Relaxed point defects in Hg2Cd3SeS4 (I-4m2)

Each is one defect in a periodic cell, named by the atoms that it adds and removes. Nearby atoms may have rearranged, and its site needn't be the most stable one. Unless it was free, the lattice is the bulk crystal's, which may come from another functional.

In in place of one Hg atom (Cd27Hg17InS36Se9, charge +1), loosely relaxed in r2SCAN+rVV10:
90
Lattice="12.5579 0 0 0 12.5579 0 6.279 6.279 14.7801" pbc="T T T"
Cd 4.178 4.175 0.009
Cd 8.378 4.173 0.009
Cd 4.178 8.389 0.01
Cd 8.378 8.387 0.009
S 12.554 2.079 1.423
S 4.184 6.282 1.425
S 8.369 6.28 1.426
S 12.555 6.279 1.425
S 12.555 10.479 1.423
S 4.164 2.078 1.454
S 8.382 2.076 1.453
S 4.167 10.484 1.454
S 8.385 10.482 1.455
Cd 2.091 6.277 2.848
Cd 10.46 6.277 2.849
Cd 2.067 2.091 2.87
Cd 6.272 2.095 2.86
Cd 10.48 2.089 2.868
Cd 6.275 6.279 2.852
Cd 2.069 10.467 2.868
Cd 6.275 10.461 2.861
Cd 10.482 10.464 2.869
S 2.094 4.184 4.292
S 6.276 4.187 4.288
S 10.453 4.182 4.29
S 2.099 8.373 4.289
S 6.277 8.37 4.288
S 10.456 8.372 4.291
S 6.275 12.557 4.297
S 2.011 12.557 4.382
S 10.542 12.556 4.381
Hg 12.549 4.247 5.72
Hg 12.558 8.323 5.717
Hg 4.191 4.222 5.753
Hg 8.357 4.217 5.758
Hg 8.36 8.348 5.755
Hg 4.194 8.351 5.756
Hg 4.227 12.567 5.822
Hg 8.324 12.563 5.817
In 12.556 12.559 5.842
Se 12.562 10.486 7.344
Se 12.555 14.634 7.342
Se 4.193 6.284 7.393
Se 8.37 6.282 7.393
Se 12.563 6.284 7.39
Se 4.192 10.448 7.379
Se 8.372 10.446 7.377
Se 4.189 14.681 7.38
Se 8.374 14.674 7.38
Hg 6.283 6.274 9.021
Hg 10.459 6.275 9.005
Hg 14.668 6.276 9.009
Hg 6.283 10.463 9.02
Hg 10.428 10.477 9.017
Hg 14.697 10.483 9.021
Hg 6.283 14.644 9.017
Hg 10.429 14.627 9.024
Hg 14.688 14.63 9.016
S 6.281 8.371 10.477
S 10.481 8.378 10.457
S 14.638 8.381 10.458
S 6.281 12.556 10.479
S 10.482 12.552 10.487
S 14.636 12.558 10.486
S 6.281 16.738 10.476
S 10.481 16.732 10.458
S 14.637 16.732 10.459
Cd 8.384 8.374 11.897
Cd 12.559 8.374 11.914
Cd 16.737 8.375 11.897
Cd 8.374 12.558 11.919
Cd 16.745 12.56 11.918
Cd 8.384 16.741 11.896
Cd 12.558 16.742 11.916
Cd 16.736 16.739 11.896
Cd 12.559 12.558 11.952
S 8.379 6.278 13.323
S 12.556 6.279 13.342
S 16.734 6.277 13.323
S 8.375 10.459 13.34
S 16.74 10.461 13.339
S 8.376 14.656 13.339
S 16.741 14.656 13.342
S 12.557 10.454 13.361
S 12.556 14.661 13.362
Cd 6.278 6.279 14.739
Cd 10.459 6.28 14.771
Cd 14.653 6.277 14.771
Cd 6.279 10.463 14.769
Cd 6.281 14.653 14.768
